Relaxed point defects in TlPt3O4 (Fm-3m)

Each is one defect in a periodic cell, named by the atoms that it adds and removes. Nearby atoms may have rearranged, and its site needn't be the most stable one. Unless it was free, the lattice is the bulk crystal's, which may come from another functional.

One Tl vacancy (O32Pt24Tl7, charge +1, atomic moments summing to 1.9 μB), loosely relaxed in r2SCAN:
63
Lattice="0 9.6859 0 -9.6859 0 0 0 0 9.6859" pbc="T T T"
Tl 0 4.843 0.001
Pt -2.396 7.29 0.003
O -8.263 1.424 1.42
O -1.422 1.424 1.42
O -3.445 3.448 1.37
O -6.231 3.456 1.371
O -6.238 6.243 1.37
O -3.449 6.238 1.38
O -8.264 8.265 1.419
O -1.411 8.277 1.41
Pt -7.297 0.001 2.388
Pt -2.395 -0.001 2.398
Pt -4.842 2.411 2.409
Pt 0.001 2.385 2.394
Pt -7.274 4.846 2.41
Pt -2.411 4.842 2.411
Pt -4.844 7.276 2.412
Pt -0.003 7.295 2.4
O -6.24 1.372 3.444
O -8.315 3.448 3.444
O -1.37 3.447 3.444
O -1.379 6.237 3.448
O -6.24 8.316 3.444
O -3.449 8.308 3.448
O -3.453 1.373 3.453
O -8.314 6.234 3.453
Tl -4.842 0.002 4.842
Tl 0 0.002 4.842
Pt -7.281 2.407 4.838
Pt -2.404 2.407 4.843
Tl -4.842 4.844 4.842
Tl 0.001 4.845 4.842
Pt -7.276 7.278 4.843
Pt -2.408 7.28 4.843
O -6.235 1.383 6.234
O -3.446 1.372 6.241
O -8.305 3.452 6.235
O -1.37 3.457 6.231
O -8.315 6.242 6.241
O -1.37 6.243 6.239
O -6.231 8.317 6.231
O -3.444 8.317 6.238
Pt -7.289 0.006 7.286
Pt -2.384 0.002 7.291
Pt -9.682 2.395 7.282
Pt -4.84 2.414 7.272
Pt -7.272 4.846 7.271
Pt -2.409 4.846 7.274
Pt -4.842 7.279 7.275
Pt 0.001 7.302 7.293
O -8.274 1.413 8.274
O -1.421 1.424 8.263
O -3.446 3.448 8.313
O -6.236 3.451 8.305
O -6.24 6.241 8.312
O -3.453 6.234 8.314
O -8.263 8.267 8.263
O -1.422 8.265 8.264
Tl -4.846 0.002 9.684
Pt -7.288 2.399 9.682
Pt -2.389 2.392 9.684
Tl -4.842 4.845 9.685
Pt -7.296 7.297 9.684

One Tl vacancy (O32Pt24Tl7, charge +3, atomic moments summing to 1.9 μB), loosely relaxed in r2SCAN:
63
Lattice="0 9.6859 0 -9.6859 0 0 0 0 9.6859" pbc="T T T"
Pt -7.297 2.395 0
Tl 0.001 4.846 -0.001
O -8.25 1.436 1.44
O -1.439 1.448 1.439
O -3.435 3.442 1.368
O -6.234 3.453 1.368
O -3.447 6.24 1.372
O -6.244 6.251 1.369
O -8.238 8.246 1.44
O -1.44 8.247 1.436
Pt -2.393 0.002 2.388
Pt -4.842 2.406 2.401
Pt -0.002 2.398 2.398
Pt -7.281 4.846 2.401
Pt -2.403 4.845 2.399
Pt -4.841 7.285 2.4
Pt 0.001 7.296 2.391
Pt -7.287 9.684 2.397
O -6.241 1.373 3.445
O -3.451 1.371 3.449
O -8.313 3.447 3.445
O -1.371 3.453 3.446
O -8.316 6.236 3.45
O -1.377 6.24 3.443
O -6.234 8.315 3.446
O -3.446 8.311 3.443
Tl -4.842 0.002 4.842
Tl 0.001 0.003 4.841
Pt -7.28 2.406 4.843
Pt -2.405 2.407 4.842
Tl -4.842 4.846 4.841
Tl 0.001 4.844 4.842
Pt -7.279 7.281 4.843
Pt -2.403 7.284 4.839
O -6.239 1.379 6.24
O -3.451 1.373 6.239
O -8.308 3.447 6.24
O -1.369 3.453 6.235
O -8.314 6.235 6.239
O -1.371 6.243 6.238
O -6.234 8.318 6.235
O -3.444 8.315 6.238
Pt -7.293 0.002 7.294
Pt -2.395 0.004 7.285
Pt -4.843 2.408 7.281
Pt 0 2.394 7.295
Pt -7.28 4.843 7.282
Pt -2.403 4.844 7.283
Pt -9.683 7.292 7.284
Pt -4.843 7.285 7.284
O -8.246 1.441 8.248
O -1.447 1.441 8.244
O -8.245 8.241 8.244
O -1.435 8.251 8.245
O -6.238 3.448 8.312
O -3.441 3.438 8.315
O -6.249 6.246 8.315
O -3.451 6.236 8.316
Tl -4.843 0.003 9.684
Pt -2.385 2.391 9.684
Tl -4.842 4.844 9.685
Pt -7.297 7.3 9.685
Pt -2.39 7.296 9.684

One Tl vacancy (O32Pt24Tl7, charge -3), loosely relaxed in r2SCAN:
63
Lattice="0 9.6859 0 -9.6859 0 0 0 0 9.6859" pbc="T T T"
Tl -4.861 0.003 0
Pt -7.303 2.39 0
Tl -0.004 4.845 0.001
Pt -2.384 7.303 0.001
O -8.347 1.338 1.339
O -1.337 1.342 1.335
O -8.345 8.349 1.336
O -1.34 8.347 1.341
O -6.235 3.452 1.381
O -3.45 3.453 1.377
O -6.232 6.237 1.378
O -3.451 6.235 1.381
Pt -7.301 0 2.384
Pt -2.384 0.002 2.382
Pt -9.685 2.385 2.384
Pt -4.841 2.425 2.422
Pt -7.262 4.846 2.421
Pt -2.423 4.843 2.423
Pt -4.842 7.264 2.422
Pt 0.001 7.305 2.386
O -6.233 1.38 3.449
O -3.448 1.384 3.448
O -8.305 3.453 3.449
O -8.303 6.238 3.449
O -1.378 3.453 3.45
O -1.38 6.234 3.451
O -6.232 8.308 3.451
O -3.451 8.306 3.45
Tl -4.841 0.002 4.841
Tl -0.006 0.001 4.843
Pt -7.265 2.421 4.84
Pt -2.42 2.424 4.843
Tl -9.684 4.845 4.842
Tl -4.844 4.844 4.842
Pt -7.262 7.266 4.843
Pt -2.421 7.265 4.841
O -6.232 1.384 6.232
O -3.45 1.38 6.234
O -8.303 3.453 6.232
O -1.38 3.452 6.236
O -8.305 6.235 6.235
O -1.378 6.237 6.232
O -6.235 8.307 6.236
O -3.45 8.307 6.232
Pt -7.302 0.003 7.298
Pt -2.383 0 7.301
Pt -9.684 2.385 7.3
Pt -4.841 2.427 7.259
Pt -7.26 4.844 7.261
Pt -2.421 4.846 7.262
Pt -9.685 7.304 7.299
Pt -4.841 7.266 7.263
O -8.343 1.343 8.344
O -1.338 1.339 8.346
O -6.232 3.453 8.304
O -3.451 3.453 8.304
O -6.233 6.235 8.304
O -3.448 6.239 8.304
O -8.347 8.348 8.347
O -1.337 8.349 8.346
Pt -2.385 2.385 9.683
Tl -4.841 4.845 9.685
Pt -7.301 7.302 9.683

One Tl vacancy (O32Pt24Tl7, charge +2, atomic moments summing to 2.8 μB), loosely relaxed in r2SCAN:
63
Lattice="0 9.6859 0 -9.6859 0 0 0 0 9.6859" pbc="T T T"
Pt -7.298 2.397 -0.001
O -8.252 1.434 1.437
O -1.432 1.439 1.432
O -6.235 3.451 1.371
O -3.448 3.453 1.37
O -6.233 6.238 1.371
O -3.447 6.239 1.375
O -1.437 8.249 1.437
O -8.248 8.254 1.432
Pt -7.285 0.001 2.392
Pt -2.395 0.001 2.386
Pt -9.685 2.402 2.39
Pt -4.842 2.409 2.406
Pt -7.28 4.844 2.404
Pt -2.406 4.845 2.405
Pt -4.84 7.281 2.405
Pt 0.001 7.294 2.39
O -3.449 1.373 3.449
O -8.313 3.45 3.45
O -1.37 3.453 3.448
O -8.313 6.237 3.449
O -1.374 6.239 3.446
O -6.234 8.316 3.448
O -3.446 8.312 3.446
O -6.236 1.372 3.45
Tl -4.842 0.001 4.842
Tl 0 0.003 4.841
Pt -7.277 2.409 4.843
Pt -2.408 2.41 4.842
Tl -4.843 4.847 4.842
Tl 0.001 4.844 4.842
Pt -7.278 7.28 4.842
Pt -2.407 7.28 4.84
O -6.238 1.376 6.238
O -3.451 1.372 6.236
O -8.31 3.448 6.238
O -1.371 3.451 6.235
O -8.314 6.235 6.236
O -1.37 6.239 6.233
O -6.235 8.315 6.235
O -3.448 8.315 6.233
Pt -7.292 0.001 7.294
Pt -2.397 0.001 7.291
Pt -4.844 2.41 7.276
Pt 0.001 2.396 7.298
Pt -7.279 4.842 7.279
Pt -2.405 4.844 7.278
Pt -4.842 7.284 7.281
Pt 0.001 7.29 7.29
O -8.247 1.438 8.247
O -1.432 8.254 8.248
O -1.436 1.434 8.251
O -6.237 3.448 8.309
O -3.451 3.45 8.313
O -6.236 6.235 8.313
O -3.45 6.236 8.312
O -8.252 8.25 8.251
Tl -4.843 0.005 9.684
Pt -2.393 2.4 9.685
Tl -4.842 4.844 9.685
Tl 0 4.848 9.684
Pt -7.288 7.291 9.685
Pt -2.394 7.297 9.685

One Tl vacancy (O32Pt24Tl7, charge +4, atomic moments summing to 0.9 μB), loosely relaxed in r2SCAN:
63
Lattice="0 9.6859 0 -9.6859 0 0 0 0 9.6859" pbc="T T T"
Pt -7.298 2.395 0
O -1.441 1.452 1.441
O -3.436 3.443 1.37
O -6.233 3.453 1.367
O -3.445 6.242 1.375
O -6.243 6.251 1.37
O -8.235 8.244 1.441
O -1.44 8.245 1.44
O -8.242 1.444 1.451
Pt -7.291 0.001 2.391
Pt -2.391 0.002 2.389
Pt -4.842 2.401 2.398
Pt 0.001 2.395 2.391
Pt -7.286 4.845 2.398
Pt -2.397 4.845 2.396
Pt -9.685 7.297 2.392
Pt -4.841 7.29 2.396
O -6.249 1.372 3.441
O -8.314 3.438 3.44
O -1.371 3.442 3.434
O -1.376 6.241 3.444
O -6.244 8.315 3.435
O -3.445 8.311 3.444
O -3.451 1.369 3.45
O -8.318 6.236 3.451
Tl -4.842 0.002 4.842
Tl 0 0.003 4.841
Pt -7.287 2.4 4.843
Pt -2.398 2.4 4.842
Tl -4.842 4.846 4.841
Tl 0.001 4.844 4.842
Pt -7.287 7.289 4.843
Pt -2.396 7.29 4.84
O -6.24 1.378 6.24
O -8.309 3.447 6.24
O -1.367 3.453 6.234
O -1.371 6.251 6.243
O -6.234 8.32 6.234
O -3.436 8.316 6.242
O -3.441 1.373 6.25
O -8.314 6.246 6.25
Pt -7.295 0.001 7.293
Pt -2.391 0.001 7.291
Pt -4.843 2.402 7.285
Pt 0 2.393 7.294
Pt -7.286 4.843 7.286
Pt -2.398 4.845 7.286
Pt -4.843 7.29 7.287
Pt 0 7.297 7.29
O -8.244 1.443 8.245
O -1.45 1.443 8.242
O -8.243 8.237 8.243
O -1.443 8.243 8.233
O -6.24 3.446 8.309
O -3.441 3.438 8.313
O -6.249 6.245 8.313
O -3.451 6.236 8.317
Tl -4.843 0.004 9.684
Pt -2.389 2.397 9.684
Tl -4.842 4.844 9.685
Tl 0 4.846 9.685
Pt -7.292 7.295 9.685
Pt -2.391 7.297 9.684

One Tl vacancy (O32Pt24Tl7, charge -2, atomic moments summing to 0.9 μB), relaxed in r2SCAN:
63
Lattice="0 9.6859 0 -9.6859 0 0 0 0 9.6859" pbc="T T T"
Tl -4.851 0.003 0
Pt -7.298 2.39 0.001
Pt -2.387 2.392 0
Tl -0.003 4.845 -0.001
Pt -7.296 7.297 -0.001
O -8.326 1.361 1.357
O -1.358 1.36 1.358
O -6.238 3.448 1.379
O -3.452 3.455 1.377
O -6.231 6.234 1.377
O -3.45 6.236 1.378
O -8.326 8.329 1.358
O -1.384 8.302 1.384
Pt -7.297 0.002 2.389
Pt -2.387 0.003 2.387
Pt -9.685 2.392 2.387
Pt -4.842 2.423 2.419
Pt -7.266 4.844 2.417
Pt -2.42 4.845 2.42
Pt -9.682 7.298 2.386
Pt -4.842 7.268 2.418
O -3.446 1.382 3.445
O -8.304 6.24 3.446
O -6.232 1.379 3.452
O -8.307 3.454 3.452
O -1.376 3.455 3.451
O -1.377 6.236 3.45
O -6.231 8.31 3.451
O -3.45 8.309 3.45
Tl -4.842 0.002 4.842
Tl -0.002 0.002 4.843
Pt -7.264 2.422 4.842
Pt -2.42 2.423 4.841
Tl -9.685 4.845 4.842
Tl -4.844 4.846 4.842
Pt -7.266 7.269 4.841
Pt -2.42 7.267 4.842
O -6.233 1.38 6.234
O -3.452 1.379 6.232
O -1.379 3.448 6.237
O -8.306 3.453 6.234
O -8.307 6.234 6.232
O -1.376 6.234 6.232
O -6.237 8.307 6.237
O -3.452 8.31 6.232
Pt -2.388 0.001 7.296
Pt -4.841 2.423 7.263
Pt -0.002 2.39 7.298
Pt -7.266 4.845 7.265
Pt -2.42 4.844 7.264
Pt -9.684 7.299 7.294
Pt -4.841 7.269 7.266
Pt -7.297 9.683 7.296
O -8.3 1.386 8.299
O -1.358 1.36 8.327
O -6.233 3.453 8.305
O -3.452 3.454 8.307
O -6.232 6.234 8.307
O -3.446 6.24 8.304
O -8.326 8.328 8.327
O -1.358 8.328 8.325
Tl -4.842 4.845 9.685
Pt -2.39 7.302 9.682

One Pt vacancy (O32Pt23Tl8, charge -2), loosely relaxed in r2SCAN:
63
Lattice="0 9.6859 0 -9.6859 0 0 0 0 9.6859" pbc="T T T"
Tl -4.845 0.027 0.017
Pt -7.241 2.402 -0.001
Pt -2.443 2.401 0.003
Tl -9.684 0.117 0.115
Tl -9.668 4.697 0.162
O -8.226 1.358 1.353
O -1.457 1.354 1.356
O -6.21 3.461 1.379
O -3.474 3.463 1.379
O -6.216 6.237 1.352
O -3.467 6.235 1.351
O -8.298 8.308 1.381
O -1.386 8.304 1.383
Pt -7.242 0.004 2.401
Pt -2.45 0.001 2.394
Pt -4.841 2.419 2.418
Pt -7.241 4.84 2.439
Pt -2.445 4.838 2.442
Pt -9.684 7.262 2.419
Pt -4.841 7.265 2.419
O -6.209 1.38 3.461
O -3.472 1.38 3.461
O -8.226 3.487 3.484
O -1.457 3.485 3.487
O -8.297 6.223 3.457
O -1.385 6.22 3.459
O -6.216 8.293 3.489
O -3.467 8.289 3.489
Tl -0.026 0.168 4.672
Tl -9.684 4.726 4.725
Pt -7.245 2.436 4.838
Pt -2.445 2.443 4.841
Tl -4.845 4.821 4.823
Pt -7.281 7.257 4.851
Pt -2.401 7.256 4.852
Tl -4.841 9.676 4.85
O -6.215 1.351 6.234
O -3.467 1.352 6.238
O -8.298 3.461 6.22
O -1.386 3.458 6.223
O -8.342 6.202 6.2
O -1.34 6.201 6.201
O -6.237 8.292 6.235
O -3.447 8.293 6.233
Pt -9.684 2.42 7.262
Pt -4.841 2.419 7.264
Pt -7.281 4.853 7.256
Pt -2.399 4.852 7.26
Pt -9.684 7.261 7.265
Pt -4.841 7.265 7.264
Pt -7.281 9.674 7.269
Pt -2.402 9.675 7.27
O -8.296 1.383 8.303
O -1.385 1.381 8.307
O -6.215 3.489 8.288
O -3.467 3.49 8.291
O -6.235 6.234 8.292
O -3.445 6.236 8.29
O -8.343 8.326 8.326
O -1.34 8.326 8.326
Tl -4.841 4.851 9.675
Pt -7.279 7.272 9.674
Pt -2.402 7.27 9.675

One Pt vacancy (O32Pt23Tl8, charge -1, atomic moments summing to 1 μB), loosely relaxed in r2SCAN:
63
Lattice="0 9.6859 0 -9.6859 0 0 0 0 9.6859" pbc="T T T"
Pt -7.241 2.399 0.006
Pt -2.444 2.397 0.009
Tl -9.685 0.1 0.098
Tl -9.673 4.742 0.104
O -8.216 1.366 1.36
O -1.468 1.361 1.364
O -6.206 3.461 1.379
O -3.479 3.463 1.378
O -6.223 6.231 1.361
O -3.458 6.234 1.363
O -8.299 8.311 1.382
O -1.384 8.308 1.384
Pt -7.241 0.011 2.397
Pt -2.442 0.007 2.399
Pt -4.841 2.42 2.419
Pt -7.243 4.835 2.44
Pt -2.442 4.832 2.443
Pt -9.684 7.263 2.419
Pt -4.841 7.265 2.419
O -6.204 1.379 3.463
O -3.477 1.38 3.461
O -8.215 3.481 3.476
O -1.467 3.476 3.481
O -8.299 6.22 3.456
O -1.383 6.217 3.458
O -6.225 8.293 3.477
O -3.46 8.296 3.479
Tl -0.02 0.114 4.728
Tl -9.685 4.743 4.742
Pt -7.241 2.443 4.831
Pt -2.441 2.442 4.835
Pt -7.281 7.259 4.849
Pt -2.405 7.256 4.848
Tl -4.842 4.858 4.853
Tl -4.844 9.674 4.852
O -6.225 1.364 6.234
O -3.46 1.361 6.231
O -8.299 3.459 6.216
O -1.384 3.457 6.22
O -8.336 6.203 6.203
O -1.346 6.205 6.202
O -6.237 8.295 6.232
O -3.448 8.297 6.23
Pt -9.684 2.42 7.263
Pt -4.841 2.42 7.263
Pt -7.28 4.849 7.258
Pt -2.404 4.85 7.255
Pt -9.684 7.264 7.263
Pt -4.841 7.265 7.264
Pt -7.28 9.678 7.27
Pt -2.406 9.678 7.272
O -8.298 1.384 8.307
O -1.384 1.383 8.309
O -6.223 3.48 8.295
O -3.458 3.478 8.292
O -6.234 6.231 8.296
O -3.446 6.233 8.294
O -8.337 8.323 8.324
O -1.346 8.324 8.323
Tl -4.839 4.853 9.674
Pt -7.279 7.27 9.678
Pt -2.404 7.272 9.677
Tl -4.843 9.677 9.671

One Pt vacancy (O32Pt23Tl8, charge +1, atomic moments summing to 2.8 μB), loosely relaxed in r2SCAN:
63
Lattice="0 9.6859 0 -9.6859 0 0 0 0 9.6859" pbc="T T T"
Pt -7.237 2.408 0.01
Pt -2.443 2.408 0.012
Tl 0 0.066 0.065
O -8.17 1.334 1.328
O -1.513 1.332 1.333
O -6.2 3.465 1.377
O -3.484 3.464 1.377
O -6.233 6.234 1.368
O -3.449 6.231 1.373
O -8.3 8.313 1.388
O -1.381 8.313 1.387
Pt -7.237 0.014 2.404
Pt -2.443 0.011 2.41
Pt -4.842 2.42 2.419
Pt -7.239 4.831 2.432
Pt -2.443 4.828 2.433
Pt -4.842 7.266 2.418
Pt 0.001 7.264 2.42
O -6.201 1.378 3.463
O -3.486 1.378 3.464
O -8.172 3.51 3.507
O -1.515 3.508 3.512
O -8.304 6.215 3.453
O -1.384 6.215 3.453
O -6.235 8.297 3.467
O -3.452 8.294 3.472
Pt -7.238 2.436 4.828
Pt -2.444 2.43 4.831
Tl -9.685 4.776 4.776
Pt -7.28 7.257 4.842
Pt -2.403 7.256 4.845
Tl -4.842 4.896 4.894
Tl -9.685 9.674 4.851
Tl -4.841 9.665 4.862
O -6.234 1.374 6.231
O -3.452 1.368 6.234
O -8.3 3.454 6.215
O -1.381 3.455 6.215
O -8.33 6.209 6.206
O -1.354 6.207 6.208
O -6.237 8.299 6.228
O -3.445 8.295 6.231
Pt -4.842 2.421 7.263
Pt 0.001 2.42 7.262
Pt -7.279 4.847 7.253
Pt -2.404 4.844 7.256
Pt -9.685 7.266 7.261
Pt -4.842 7.265 7.264
Pt -7.279 9.684 7.272
Pt -2.403 9.68 7.271
O -8.303 1.387 8.311
O -1.385 1.387 8.311
O -6.233 3.473 8.292
O -3.45 3.468 8.295
O -6.24 6.232 8.294
O -3.448 6.229 8.298
O -8.33 8.321 8.319
O -1.354 8.318 8.32
Tl -4.838 9.633 9.631
Tl -9.683 4.857 9.673
Tl -4.843 4.863 9.664
Pt -7.277 7.277 9.681
Pt -2.405 7.272 9.684

One O vacancy (O31Pt24Tl8, charge -2), loosely relaxed in r2SCAN:
63
Lattice="0 9.6859 0 -9.6859 0 0 0 0 9.6859" pbc="T T T"
Pt -2.391 2.409 0.009
Pt -7.282 7.295 0.01
Tl -9.585 0.104 0.053
Tl -5.166 0.124 0.149
Pt -7.443 2.249 0.119
Tl -9.564 4.525 0.145
O -1.355 1.327 1.386
O -6.294 3.396 1.419
O -3.468 3.442 1.368
O -6.245 6.22 1.369
O -3.479 6.207 1.353
O -8.362 8.335 1.387
O -1.397 8.29 1.367
Pt -4.856 2.428 2.437
Pt -7.261 4.833 2.436
Pt -2.423 4.819 2.404
Pt -4.866 7.259 2.408
Pt -0.025 7.257 2.398
Pt -2.426 9.662 2.401
Pt -7.49 0.227 2.467
Pt -9.46 2.196 2.468
O -3.45 1.371 3.446
O -1.35 3.43 3.403
O -8.316 6.239 3.448
O -1.399 6.206 3.45
O -6.256 8.335 3.406
O -3.479 8.288 3.45
O -6.249 1.446 3.502
O -8.242 3.438 3.501
Tl -9.631 0.048 4.78
Pt -2.399 2.417 4.808
Tl -0.006 4.833 4.805
Pt -7.265 7.284 4.811
Pt -2.43 7.256 4.832
Tl -4.854 9.681 4.805
Pt -7.215 2.473 4.904
Tl -4.828 4.857 4.88
O -6.177 1.387 6.239
O -3.44 1.373 6.205
O -8.3 3.511 6.239
O -1.385 3.485 6.194
O -8.314 6.248 6.207
O -1.373 6.24 6.214
O -6.202 8.304 6.197
O -3.447 8.313 6.213
Pt -0.009 2.446 7.234
Pt -7.242 9.68 7.235
Pt -2.403 0.002 7.26
Pt -4.806 2.447 7.259
Pt -7.243 4.881 7.262
Pt -2.413 4.86 7.255
Pt -4.827 7.271 7.253
Pt 0.001 7.281 7.266
O -8.308 1.382 8.197
O -1.371 1.39 8.286
O -6.185 3.502 8.268
O -3.425 3.469 8.309
O -3.463 6.224 8.3
O -6.218 6.263 8.31
O -8.297 8.318 8.288
O -1.357 8.331 8.326
Tl -4.884 4.803 9.676
Pt -2.419 7.261 9.669

One O vacancy (O31Pt24Tl8, charge -4, atomic moments summing to 2 μB), loosely relaxed in r2SCAN:
63
Lattice="0 9.6859 0 -9.6859 0 0 0 0 9.6859" pbc="T T T"
Tl -9.576 0.104 0.117
Tl -5.178 0.091 0.116
Tl -9.587 4.511 0.112
Pt -7.394 2.29 0.242
O -1.421 1.362 1.37
O -3.451 3.468 1.365
O -6.22 6.232 1.365
O -3.477 6.211 1.357
O -8.327 8.252 1.365
O -1.417 8.27 1.398
O -6.221 3.466 1.469
Pt -7.398 0.267 2.286
Pt -9.446 2.306 2.306
Pt -2.427 4.838 2.424
Pt -4.852 7.263 2.421
Pt -0.018 7.253 2.42
Pt -2.427 9.671 2.424
Pt -4.809 2.462 2.465
Pt -7.228 4.876 2.464
O -1.394 3.447 3.448
O -6.246 8.294 3.443
O -3.434 1.384 3.464
O -6.213 1.468 3.474
O -8.226 3.475 3.477
O -8.306 6.249 3.464
O -1.407 6.216 3.478
O -3.472 8.283 3.474
Tl -9.56 0.111 4.509
Pt -2.413 2.423 4.846
Tl -0.012 4.815 4.812
Tl -4.797 4.887 4.788
Pt -7.266 7.274 4.842
Tl -4.877 9.676 4.805
Pt -7.219 2.47 4.877
Pt -2.434 7.256 4.859
O -6.211 1.374 6.236
O -3.456 1.359 6.22
O -8.315 3.475 6.237
O -1.398 3.468 6.232
O -8.328 6.23 6.219
O -1.385 6.228 6.233
O -6.218 8.287 6.228
O -3.461 8.307 6.232
Pt -4.837 2.433 7.252
Pt -0.007 2.42 7.26
Pt -7.253 4.848 7.251
Pt -2.428 4.852 7.266
Pt -4.833 7.26 7.265
Pt -0.01 7.268 7.277
Pt -7.265 9.678 7.256
Pt -2.417 9.677 7.277
O -8.302 1.383 8.256
O -1.391 1.381 8.294
O -6.227 3.46 8.27
O -3.466 3.47 8.291
O -6.211 6.217 8.286
O -3.464 6.222 8.306
O -8.302 8.291 8.29
O -1.36 8.326 8.34
Pt -2.427 2.412 9.676
Tl -4.887 4.798 9.668
Pt -7.276 7.251 9.672
Pt -2.426 7.264 9.68

One O vacancy (O31Pt24Tl8, charge -1, atomic moments summing to 1 μB), loosely relaxed in r2SCAN:
63
Lattice="0 9.6859 0 -9.6859 0 0 0 0 9.6859" pbc="T T T"
Tl -9.672 0.015 0.004
Pt -2.389 2.412 0.002
Pt -7.276 7.296 0.002
Tl -5.075 0.115 0.081
Tl -9.573 4.613 0.08
Pt -7.397 2.292 0.224
O -1.329 1.33 1.356
O -3.444 3.451 1.372
O -6.235 6.243 1.373
O -3.477 6.209 1.377
O -1.397 8.289 1.361
O -8.357 8.358 1.357
O -6.24 3.448 1.453
Pt -7.431 0.222 2.378
Pt -9.465 2.256 2.377
Pt -4.825 2.443 2.45
Pt -2.4 4.822 2.408
Pt -7.245 4.862 2.449
Pt -4.864 7.286 2.408
Pt -0.015 7.278 2.405
Pt -2.408 9.671 2.405
O -1.323 3.416 3.405
O -6.27 8.363 3.406
O -6.244 1.445 3.467
O -3.433 1.37 3.452
O -8.243 3.442 3.466
O -1.377 6.214 3.452
O -8.317 6.253 3.453
O -3.472 8.31 3.451
Tl -9.644 0.042 4.765
Tl -4.864 0.006 4.812
Pt -2.382 2.41 4.816
Tl -9.681 4.823 4.812
Pt -7.276 7.304 4.816
Pt -2.424 7.262 4.828
Pt -7.238 2.449 4.88
Tl -4.828 4.86 4.888
O -6.21 1.385 6.247
O -3.452 1.387 6.207
O -8.303 3.478 6.248
O -1.364 3.465 6.21
O -8.3 6.235 6.207
O -1.379 6.219 6.205
O -6.222 8.323 6.211
O -3.468 8.307 6.205
Pt -7.267 0.002 7.273
Pt -9.685 2.421 7.273
Pt -4.833 2.435 7.274
Pt -2.416 4.841 7.258
Pt -7.253 4.853 7.275
Pt -4.845 7.273 7.26
Pt -0.005 7.26 7.252
Pt -2.427 9.681 7.251
O -8.341 1.346 8.321
O -1.382 1.37 8.292
O -6.233 3.454 8.308
O -3.445 3.462 8.317
O -6.225 6.241 8.318
O -3.476 6.21 8.295
O -8.316 8.305 8.293
O -1.388 8.299 8.297
Tl -4.879 4.808 9.684
Pt -2.437 7.251 9.671

One O vacancy (O31Pt24Tl8, charge -3, atomic moments summing to 2.8 μB), loosely relaxed in r2SCAN:
63
Lattice="0 9.6859 0 -9.6859 0 0 0 0 9.6859" pbc="T T T"
Tl -9.594 0.092 0.099
Tl -5.141 0.097 0.116
Tl -9.586 4.54 0.114
Pt -7.39 2.296 0.229
O -1.42 1.365 1.365
O -3.453 3.473 1.369
O -6.214 6.234 1.369
O -3.472 6.216 1.355
O -8.321 8.266 1.365
O -1.404 8.284 1.39
O -6.222 3.465 1.457
Pt -7.386 0.23 2.29
Pt -9.459 2.303 2.292
Pt -2.425 4.843 2.426
Pt -4.846 7.26 2.428
Pt -0.013 7.258 2.419
Pt -2.426 9.675 2.422
Pt -4.815 2.46 2.459
Pt -7.227 4.872 2.46
O -3.446 1.378 3.469
O -6.219 1.457 3.463
O -8.231 3.468 3.463
O -1.396 3.456 3.457
O -8.31 6.24 3.469
O -1.398 6.221 3.475
O -6.233 8.293 3.456
O -3.467 8.291 3.474
Tl -9.562 0.122 4.554
Pt -2.419 2.425 4.844
Tl -0.012 4.81 4.808
Tl -4.814 4.871 4.838
Pt -7.262 7.268 4.844
Tl -4.878 9.676 4.807
Pt -7.229 2.458 4.867
Pt -2.429 7.259 4.855
O -6.216 1.372 6.233
O -3.464 1.36 6.218
O -8.315 3.472 6.233
O -1.393 3.47 6.226
O -8.328 6.223 6.218
O -1.38 6.225 6.226
O -6.217 8.294 6.225
O -3.464 8.308 6.226
Pt -4.843 2.43 7.256
Pt -0.01 2.418 7.259
Pt -7.258 4.844 7.257
Pt -2.425 4.852 7.264
Pt -4.835 7.261 7.262
Pt -0.009 7.267 7.271
Pt -7.27 9.677 7.258
Pt -2.417 9.678 7.268
O -8.317 1.37 8.269
O -1.394 1.382 8.293
O -6.229 3.458 8.281
O -3.468 3.472 8.292
O -6.214 6.219 8.292
O -3.464 6.223 8.305
O -8.304 8.293 8.293
O -1.362 8.325 8.329
Pt -2.426 2.42 9.675
Tl -4.882 4.805 9.672
Pt -7.271 7.256 9.675
Pt -2.419 7.265 9.678

One interstitial Tl atom (O32Pt24Tl9, charge +1), loosely relaxed in r2SCAN:
65
Lattice="0 9.6859 0 -9.6859 0 0 0 0 9.6859" pbc="T T T"
O -6.273 3.414 1.306
O -3.444 3.419 1.319
O -6.268 6.244 1.32
O -3.448 6.24 1.335
O -1.377 1.349 1.359
O -8.334 1.353 1.352
O -8.338 8.31 1.359
O -1.375 8.312 1.366
Pt -4.857 2.325 2.326
Pt -7.362 4.831 2.326
Pt -0.014 2.393 2.401
Pt -2.372 4.829 2.359
Pt -4.858 7.315 2.359
Pt -0.015 7.269 2.409
Pt -7.294 9.673 2.401
Pt -2.419 9.672 2.408
O -6.24 1.352 3.429
O -3.471 1.358 3.433
O -8.335 3.447 3.429
O -1.38 3.447 3.438
O -8.329 6.216 3.433
O -1.386 6.213 3.445
O -6.24 8.307 3.438
O -3.474 8.301 3.445
Tl -4.895 4.792 3.501
Pt -7.268 2.419 4.807
Pt -2.44 2.418 4.816
Tl -0.012 4.832 4.817
Pt -7.269 7.247 4.817
Pt -2.441 7.246 4.827
Tl -4.855 9.675 4.817
Tl -0.012 9.676 4.818
Tl -4.814 4.873 6.135
O -6.236 1.362 6.189
O -3.47 1.357 6.195
O -1.38 3.448 6.2
O -8.324 3.451 6.189
O -8.33 6.217 6.195
O -1.374 6.217 6.205
O -6.238 8.307 6.2
O -3.469 8.313 6.205
Pt -0.009 2.397 7.226
Pt -0.009 7.271 7.233
Pt -7.29 9.678 7.226
Pt -2.416 9.678 7.233
Pt -4.852 2.348 7.274
Pt -7.338 4.835 7.274
Pt -2.346 4.834 7.308
Pt -4.853 7.34 7.308
O -8.334 1.352 8.269
O -1.372 1.355 8.276
O -6.263 3.424 8.298
O -3.441 3.42 8.314
O -6.267 6.246 8.314
O -3.436 6.251 8.328
O -8.332 8.315 8.276
O -1.375 8.312 8.282
Pt -7.301 2.385 9.645
Pt -2.408 2.385 9.66
Tl -4.855 4.832 9.659
Tl -0.01 4.834 9.661
Pt -7.301 7.28 9.66
Pt -2.408 7.28 9.675
Tl -4.853 9.677 9.661
Tl -0.012 9.675 9.66
